Relaxed point defects in HfZr5C6 (C2/m)

Each is one defect in a periodic cell, named by the atoms that it adds and removes. Nearby atoms may have rearranged, and its site needn't be the most stable one. Unless it was free, the lattice is the bulk crystal's, which may come from another functional.

One interstitial C atom (C37Hf6Zr30), relaxed in r2SCAN with the lattice free:
73
Lattice="0.033 10.0325 0.0509 8.64 -4.9877 0.0045 9.5874 -0.0237 -10.863" pbc="T T T"
Zr 9.615 3.375 -10.844
Zr 15.335 3.357 -10.797
Zr 9.643 6.638 -10.801
Hf 9.718 0.202 -10.694
C 16.323 -1.629 -9.498
C 13.473 0.017 -9.497
C 16.343 1.696 -9.503
C 13.473 3.376 -9.498
C 10.593 5.038 -9.499
C 13.466 6.69 -9.471
C 10.618 1.759 -9.438
C 16.37 5.065 -9.439
C 10.608 8.394 -9.436
Zr 14.413 -1.649 -8.144
Zr 11.556 0.019 -8.107
Zr 8.645 1.706 -8.106
Zr 14.426 1.684 -8.116
Zr 11.549 3.378 -8.1
Zr 8.653 5.02 -8.111
Zr 14.438 5.047 -8.112
Zr 11.555 6.712 -8.11
Zr 8.681 8.371 -8.109
C 12.493 -1.645 -6.779
C 9.599 0.011 -6.77
C 6.729 1.656 -6.792
C 12.51 1.677 -6.76
C 9.623 3.373 -6.763
C 6.732 5.017 -6.771
C 12.492 5.037 -6.745
C 9.63 6.683 -6.74
C 6.756 8.357 -6.749
Zr 13.419 -3.33 -5.464
Hf 7.689 -0.027 -5.469
Zr 10.562 -1.661 -5.427
Hf 13.453 0.012 -5.412
Zr 10.571 1.675 -5.409
Zr 7.687 3.341 -5.416
Zr 13.459 3.345 -5.42
Hf 10.581 5.039 -5.404
Zr 7.715 6.691 -5.413
C 11.508 -3.338 -4.088
C 8.64 -1.661 -4.087
C 5.726 -0.089 -4.149
C 11.547 0.022 -4.064
C 8.645 1.65 -4.094
C 5.75 3.34 -4.101
C 11.524 3.367 -4.037
C 8.669 5.016 -4.032
C 5.78 6.662 -4.041
Zr 6.621 1.483 -2.876
Zr 9.61 -3.31 -2.71
Zr 6.721 -1.698 -2.73
Zr 3.813 -0.019 -2.73
Zr 9.612 0.013 -2.709
Zr 3.85 3.34 -2.711
Zr 9.67 3.36 -2.73
Zr 6.72 5.065 -2.731
Zr 3.863 6.686 -2.688
C 7.46 2.944 -1.676
C 4.806 -1.656 -1.355
C 7.677 0 -1.354
C 4.804 1.657 -1.357
C 7.706 -3.293 -1.338
C 1.94 0.038 -1.34
C 1.953 3.378 -1.344
C 4.831 5.028 -1.325
C 1.944 6.697 -1.325
C 7.977 3.829 -0.964
Zr 5.776 -3.3 0
Zr 2.897 -1.638 -0.003
Hf 5.776 0.024 0.002
Zr 2.932 1.72 0.018
Hf 2.918 5.049 0.025
